Relaxed surfaces of Cu5Au5Al2 (C2/m)

Miller indices refer to the conventional cell with roughly a = 11.8 Å, b = 3.8 Å, c = 9.0 Å, beta = 116.6°. A slab's termination, or an adsorbate's site, needn't be the most stable one. Unless it was free, the lattice is the bulk crystal's, which may come from another functional.

A (31-3) slab (8 Al, 20 Au and 20 Cu atoms), relaxed in RPBE:
48
Lattice="8.2974 0 0 2.7415 9.7778 0 0 0 21.3448" pbc="T T F"
Au 3.949 7.299 7.041
Au 2.763 0.251 7.188
Al 9.686 7.276 7.232
Au 8.429 9.593 7.181
Cu 0.095 0.075 7.254
Au 7.079 2.429 7.264
Al 1.464 2.535 7.306
Cu 2.75 4.858 7.322
Au 5.59 4.931 7.295
Cu 8.373 4.868 7.284
Cu 7.108 7.235 7.284
Cu 4.219 2.538 7.374
Au 5.613 8.038 9.378
Cu 1.388 0.945 9.51
Al 6.956 0.926 9.488
Cu 5.539 3.297 9.522
Cu 4.159 5.714 9.536
Al 6.891 5.726 9.467
Au 9.519 5.798 9.527
Au 2.664 8.387 9.534
Au 2.787 3.343 9.598
Cu 8.314 3.319 9.555
Cu 8.289 8.226 9.64
Au 4.299 0.838 9.691
Au 8.293 1.744 11.747
Au 6.781 4.249 11.654
Cu 5.533 6.638 11.705
Cu 2.765 1.767 11.79
Cu 5.541 1.789 11.823
Cu 1.395 4.141 11.835
Au 2.86 6.477 11.811
Au 4.302 9.067 11.818
Cu 9.662 9.151 11.809
Al 4.124 4.16 11.857
Al 6.93 9.138 11.878
Au 8.208 6.826 11.967
Au 5.49 0.155 14.049
Cu 8.329 0.228 14.022
Cu 6.861 2.548 13.97
Al 1.319 2.551 14.039
Cu 2.707 0.219 14.061
Au 4.001 2.657 14.08
Cu 2.688 5.012 14.09
Al 4.135 7.589 14.112
Cu 6.713 7.629 14.061
Au 8.316 4.836 14.157
Au 5.392 5.271 14.163
Au 9.872 7.565 14.304

A (31-3) slab with H added as an adsorbate (8 Al, 20 Au, 20 Cu and 1 H atoms), relaxed in RPBE with the first 24 atoms held:
49
Lattice="8.2974 0 0 2.7415 9.7778 0 0 0 21.3448" pbc="T T F"
Au 3.949 7.299 5.791
Au 2.763 0.251 5.938
Au 8.429 9.593 5.931
Cu 0.095 0.075 6.004
Au 7.079 2.429 6.014
Au 5.59 4.931 6.045
Cu 8.373 4.868 6.034
Cu 7.108 7.235 6.034
Al 9.686 7.276 5.982
Al 1.464 2.535 6.056
Cu 4.219 2.538 6.124
Cu 2.75 4.858 6.072
Au 5.613 8.038 8.128
Al 6.956 0.926 8.238
Al 6.891 5.726 8.217
Cu 1.388 0.945 8.26
Au 2.787 3.343 8.348
Cu 5.539 3.297 8.272
Cu 8.314 3.319 8.305
Cu 4.159 5.714 8.286
Au 9.519 5.798 8.277
Au 2.664 8.387 8.284
Au 4.299 0.838 8.441
Cu 8.289 8.226 8.39
Au 6.79 4.249 10.396
Au 8.306 1.747 10.516
Cu 5.529 6.633 10.456
Cu 2.766 1.757 10.552
Cu 5.561 1.769 10.566
Cu 1.393 4.144 10.581
Al 4.128 4.155 10.598
Au 2.857 6.462 10.556
Au 4.298 9.063 10.578
Cu 9.691 9.143 10.602
Au 8.206 6.816 10.714
Al 6.929 9.142 10.664
Al 1.346 2.584 12.748
Cu 6.825 2.589 12.706
Au 5.484 0.151 12.831
Cu 8.317 0.233 12.825
Au 4.035 2.663 12.804
Al 4.135 7.509 12.81
Cu 6.723 7.614 12.825
Cu 2.703 0.171 12.87
Au 8.334 4.833 12.941
Cu 2.7 5 12.851
Au 5.43 5.235 12.921
Au 9.875 7.563 13.042
H 1.334 0.932 13.714

A (31-3) slab with H added as an adsorbate (8 Al, 20 Au, 20 Cu and 1 H atoms), relaxed in RPBE with the first 24 atoms held:
49
Lattice="8.2974 0 0 2.7415 9.7778 0 0 0 21.3448" pbc="T T F"
Au 3.949 7.299 5.791
Au 2.763 0.251 5.938
Au 8.429 9.593 5.931
Cu 0.095 0.075 6.004
Au 7.079 2.429 6.014
Au 5.59 4.931 6.045
Cu 8.373 4.868 6.034
Cu 7.108 7.235 6.034
Al 9.686 7.276 5.982
Al 1.464 2.535 6.056
Cu 4.219 2.538 6.124
Cu 2.75 4.858 6.072
Au 5.613 8.038 8.128
Al 6.956 0.926 8.238
Al 6.891 5.726 8.217
Cu 1.388 0.945 8.26
Au 2.787 3.343 8.348
Cu 5.539 3.297 8.272
Cu 8.314 3.319 8.305
Cu 4.159 5.714 8.286
Au 9.519 5.798 8.277
Au 2.664 8.387 8.284
Au 4.299 0.838 8.441
Cu 8.289 8.226 8.39
Au 6.776 4.235 10.406
Au 8.285 1.731 10.479
Au 2.847 6.461 10.541
Cu 5.527 6.642 10.497
Cu 2.773 1.738 10.561
Cu 5.532 1.751 10.605
Cu 1.398 4.113 10.593
Al 4.117 4.145 10.61
Au 4.295 9.058 10.608
Al 6.924 9.118 10.581
Cu 9.652 9.13 10.589
Au 8.189 6.817 10.745
Cu 6.852 2.527 12.735
Au 5.512 0.156 12.848
Cu 8.304 0.218 12.781
Al 1.316 2.519 12.784
Au 4.002 2.666 12.824
Cu 2.679 5.002 12.836
Al 4.088 7.499 12.822
Cu 2.687 0.181 12.875
Au 8.314 4.8 12.917
Au 5.409 5.231 12.933
Cu 6.68 7.614 12.863
Au 9.863 7.533 13.07
H 6.718 9.103 13.734

A (31-3) slab with H added as an adsorbate (8 Al, 20 Au, 20 Cu and 1 H atoms), relaxed in RPBE with the first 24 atoms held:
49
Lattice="8.2974 0 0 2.7415 9.7778 0 0 0 21.3448" pbc="T T F"
Au 3.949 7.299 5.791
Au 2.763 0.251 5.938
Au 8.429 9.593 5.931
Cu 0.095 0.075 6.004
Au 7.079 2.429 6.014
Au 5.59 4.931 6.045
Cu 8.373 4.868 6.034
Cu 7.108 7.235 6.034
Al 9.686 7.276 5.982
Al 1.464 2.535 6.056
Cu 4.219 2.538 6.124
Cu 2.75 4.858 6.072
Au 5.613 8.038 8.128
Al 6.956 0.926 8.238
Al 6.891 5.726 8.217
Cu 1.388 0.945 8.26
Au 2.787 3.343 8.348
Cu 5.539 3.297 8.272
Cu 8.314 3.319 8.305
Cu 4.159 5.714 8.286
Au 9.519 5.798 8.277
Au 2.664 8.387 8.284
Au 4.299 0.838 8.441
Cu 8.289 8.226 8.39
Au 6.777 4.22 10.433
Au 8.293 1.737 10.492
Cu 2.778 1.765 10.54
Cu 5.537 6.649 10.468
Cu 5.55 1.765 10.583
Cu 1.406 4.131 10.584
Al 4.125 4.153 10.616
Au 2.871 6.466 10.553
Au 4.272 9.073 10.6
Cu 9.653 9.149 10.552
Au 8.203 6.813 10.704
Al 6.928 9.139 10.671
Cu 2.712 0.215 12.832
Cu 6.898 2.537 12.809
Al 1.363 2.565 12.773
Au 4.023 2.662 12.829
Cu 2.703 5.005 12.841
Cu 6.738 7.622 12.835
Au 5.457 0.118 12.881
Cu 8.346 0.257 12.867
Au 8.33 4.827 12.913
Au 5.417 5.269 12.923
Al 4.15 7.577 12.862
Au 9.878 7.529 13.021
H 6.957 1.027 13.674

A (31-3) slab with S added as an adsorbate (8 Al, 20 Au, 20 Cu and 1 S atoms), relaxed in RPBE with the first 24 atoms held:
49
Lattice="8.2974 0 0 2.7415 9.7778 0 0 0 21.3448" pbc="T T F"
Au 3.949 7.299 5.791
Au 2.763 0.251 5.938
Au 8.429 9.593 5.931
Cu 0.095 0.075 6.004
Au 7.079 2.429 6.014
Au 5.59 4.931 6.045
Cu 8.373 4.868 6.034
Cu 7.108 7.235 6.034
Al 9.686 7.276 5.982
Al 1.464 2.535 6.056
Cu 4.219 2.538 6.124
Cu 2.75 4.858 6.072
Au 5.613 8.038 8.128
Al 6.956 0.926 8.238
Al 6.891 5.726 8.217
Cu 1.388 0.945 8.26
Au 2.787 3.343 8.348
Cu 5.539 3.297 8.272
Cu 8.314 3.319 8.305
Cu 4.159 5.714 8.286
Au 9.519 5.798 8.277
Au 2.664 8.387 8.284
Au 4.299 0.838 8.441
Cu 8.289 8.226 8.39
Au 6.792 4.24 10.395
Cu 5.596 1.746 10.547
Au 2.856 6.464 10.542
Cu 5.52 6.617 10.453
Cu 2.767 1.758 10.579
Au 8.342 1.768 10.581
Cu 1.404 4.14 10.604
Al 4.135 4.162 10.57
Au 4.289 9.065 10.638
Cu 9.716 9.146 10.588
Au 8.197 6.825 10.665
Al 6.904 9.134 10.655
Cu 6.814 2.63 12.69
Au 4.094 2.684 12.743
Au 5.492 0.125 12.779
Cu 8.207 0.145 12.842
Al 1.38 2.693 12.848
Cu 2.725 5.003 12.848
Al 4.129 7.451 12.814
Cu 6.748 7.564 12.808
Cu 2.786 0.081 12.932
Au 8.326 4.896 12.925
Au 5.453 5.229 12.972
Au 9.837 7.479 13.033
S 1.3 1.061 14.404

A (31-3) slab with S added as an adsorbate (8 Al, 20 Au, 20 Cu and 1 S atoms), relaxed in RPBE with the first 24 atoms held:
49
Lattice="8.2974 0 0 2.7415 9.7778 0 0 0 21.3448" pbc="T T F"
Au 3.949 7.299 5.791
Au 2.763 0.251 5.938
Au 8.429 9.593 5.931
Cu 0.095 0.075 6.004
Au 7.079 2.429 6.014
Au 5.59 4.931 6.045
Cu 8.373 4.868 6.034
Cu 7.108 7.235 6.034
Al 9.686 7.276 5.982
Al 1.464 2.535 6.056
Cu 4.219 2.538 6.124
Cu 2.75 4.858 6.072
Au 5.613 8.038 8.128
Al 6.956 0.926 8.238
Al 6.891 5.726 8.217
Cu 1.388 0.945 8.26
Au 2.787 3.343 8.348
Cu 5.539 3.297 8.272
Cu 8.314 3.319 8.305
Cu 4.159 5.714 8.286
Au 9.519 5.798 8.277
Au 2.664 8.387 8.284
Au 4.299 0.838 8.441
Cu 8.289 8.226 8.39
Au 6.795 4.197 10.425
Cu 5.539 6.607 10.445
Au 2.873 6.426 10.544
Cu 2.74 1.741 10.569
Cu 5.58 1.749 10.582
Au 8.314 1.741 10.58
Cu 1.387 4.111 10.612
Al 4.144 4.126 10.592
Au 4.274 9.039 10.591
Al 6.921 9.113 10.605
Cu 9.706 9.136 10.578
Au 8.202 6.829 10.654
Cu 0.097 0.041 12.832
Cu 2.8 0.101 12.766
Au 5.483 0.063 12.768
Au 4.043 2.6 12.809
Al 1.423 2.695 12.841
Al 4.156 7.478 12.822
Cu 6.765 7.525 12.837
Cu 6.815 2.584 12.852
Cu 2.727 4.981 12.851
Au 8.33 4.987 12.876
Au 5.417 5.196 12.907
Au 9.866 7.474 13.045
S 8.357 1.719 14.358
